Relaxed point defects in TaW4C5 (P63/mmc)

Each is one defect in a periodic cell, named by the atoms that it adds and removes. Nearby atoms may have rearranged, and its site needn't be the most stable one. Unless it was free, the lattice is the bulk crystal's, which may come from another functional.

One interstitial H atom (C40HTa8W32), relaxed in r2SCAN with the lattice free:
81
Lattice="2.9789 5.1595 0 2.9789 -5.1595 0 0 0 -27.4796" pbc="T T T"
C 2.98 -3.443 -26.136
C 1.488 -0.86 -26.136
C 4.471 -0.86 -26.136
C 2.98 1.719 -26.132
W 2.98 -1.721 -24.837
W 1.488 0.857 -24.835
W 4.472 0.857 -24.835
W 2.98 3.442 -24.835
C 2.98 -3.417 -23.416
C 1.511 -0.873 -23.416
C 4.448 -0.873 -23.416
C 2.98 1.719 -23.416
W 2.98 -1.721 -22.014
H 0.001 -0.001 -21.985
W 1.533 0.883 -22.016
W 4.427 0.883 -22.016
W 2.98 3.39 -22.016
C 2.98 -3.417 -20.595
C 1.511 -0.873 -20.595
C 4.449 -0.873 -20.595
C 2.98 1.719 -20.602
W 2.98 -1.721 -19.191
W 1.488 0.858 -19.196
W 4.472 0.858 -19.196
W 2.98 3.442 -19.196
C 2.98 -3.443 -17.813
C 1.488 -0.86 -17.813
C 4.471 -0.86 -17.813
C 2.98 1.719 -17.817
W 2.98 -1.721 -16.383
W 1.49 0.859 -16.386
W 4.469 0.859 -16.386
W 2.98 3.439 -16.386
C 2.98 -3.441 -15.088
C 1.49 -0.861 -15.088
C 4.469 -0.861 -15.088
C 2.98 1.719 -15.087
Ta 1.49 -2.581 -13.737
Ta 0.001 -0.001 -13.738
Ta 2.98 -0.001 -13.737
Ta 1.49 2.579 -13.737
C 2.98 -1.721 -12.389
C 1.49 0.859 -12.39
C 4.469 0.859 -12.39
C 2.98 3.439 -12.39
W 2.98 -3.441 -11.091
W 1.49 -0.861 -11.091
W 4.469 -0.861 -11.091
W 2.98 1.719 -11.091
C 2.98 -1.721 -9.667
C 1.49 0.859 -9.667
C 4.469 0.859 -9.667
C 2.98 3.439 -9.667
W 2.98 -3.441 -8.282
W 1.49 -0.861 -8.282
W 4.469 -0.861 -8.282
W 2.98 1.719 -8.282
C 2.98 -1.721 -6.876
C 1.49 0.859 -6.876
C 4.469 0.859 -6.876
C 2.98 3.439 -6.876
W 2.98 -3.441 -5.469
W 1.49 -0.861 -5.469
W 4.469 -0.861 -5.469
W 2.98 1.719 -5.469
C 2.98 -1.721 -4.084
C 1.49 0.859 -4.084
C 4.469 0.859 -4.084
C 2.98 3.439 -4.084
W 2.98 -3.44 -2.659
W 1.49 -0.861 -2.659
W 4.469 -0.861 -2.659
W 2.98 1.719 -2.66
C 2.98 -1.721 -1.359
C 1.491 0.86 -1.362
C 4.468 0.86 -1.362
C 2.98 3.438 -1.362
Ta 0.001 -0.001 -0.017
Ta 2.98 0 -0.012
Ta 1.491 2.578 -0.012
Ta 4.468 2.578 -0.012
